Relaxed point defects in Rb2HgCd2Te4 (Ibam)

Each is one defect in a periodic cell, named by the atoms that it adds and removes. Nearby atoms may have rearranged, and its site needn't be the most stable one. Unless it was free, the lattice is the bulk crystal's, which may come from another functional.

One Cd vacancy (Cd15Hg8Rb16Te32), relaxed in r2SCAN+rVV10:
71
Lattice="13.3018 0 0 -6.6509 12.8124 0 -13.3018 0 15.2579" pbc="T T T"
Rb 1.625 1.626 0.003
Rb 8.451 7.912 0.042
Rb -1.624 11.239 0.007
Rb 5.127 11.207 0.039
Rb -1.68 4.898 0.08
Te 1.546 5.018 1.798
Te 4.795 1.644 2.033
Te -4.938 11.048 1.98
Te 5.15 7.946 2.116
Te -1.46 8.139 2.113
Te 8.393 4.502 2.188
Te 1.954 11.285 2.162
Te -0.99 1.725 2.83
Cd 3.059 3.545 3.536
Hg 3.099 0.025 3.708
Cd 6.651 2.738 3.814
Hg 0 6.11 3.814
Hg 6.651 6.181 3.814
Cd -3.362 9.269 3.785
Cd 3.362 9.269 3.843
Cd -6.651 9.802 3.814
Cd 0 9.974 3.814
Hg -3.099 0.025 3.921
Cd -3.059 3.545 4.093
Te 0.99 1.725 4.799
Te 4.909 4.502 5.441
Te -5.15 7.946 5.513
Te 1.46 8.139 5.516
Te -1.954 11.285 5.467
Te -4.795 1.644 5.596
Te -8.364 11.048 5.649
Te -1.546 5.018 5.831
Rb 1.68 4.898 7.549
Rb -1.625 1.626 7.626
Rb -8.451 7.912 7.587
Rb -1.791 8.092 7.641
Rb -11.678 11.239 7.622
Rb -5.127 11.207 7.59
Rb 5.234 1.529 7.735
Rb -4.866 4.851 7.653
Te 1.744 1.675 9.542
Te -8.139 4.765 9.625
Te -11.771 8.088 9.69
Te -5.122 8.08 9.702
Te -1.774 11.148 9.666
Te -8.456 11.207 9.748
Te -4.803 1.677 9.788
Te -1.577 4.722 9.795
Hg 3.287 0.022 11.323
Cd -9.987 3.502 11.296
Cd 0 2.881 11.443
Cd -6.651 2.959 11.443
Hg -13.302 6.433 11.443
Hg -6.651 6.403 11.443
Cd -9.981 9.33 11.442
Cd -3.321 9.33 11.445
Cd -13.302 9.916 11.443
Cd -6.651 9.909 11.443
Hg -3.287 0.022 11.564
Cd -3.315 3.502 11.591
Te -8.498 1.677 13.099
Te -11.725 4.722 13.092
Te -4.845 11.207 13.139
Te -14.833 8.088 13.196
Te -8.18 8.08 13.185
Te -11.528 11.148 13.221
Te -1.744 1.675 13.345
Te -5.162 4.765 13.262
Rb -5.234 1.529 15.152
Rb -8.436 4.851 15.234
Rb -11.511 8.092 15.245
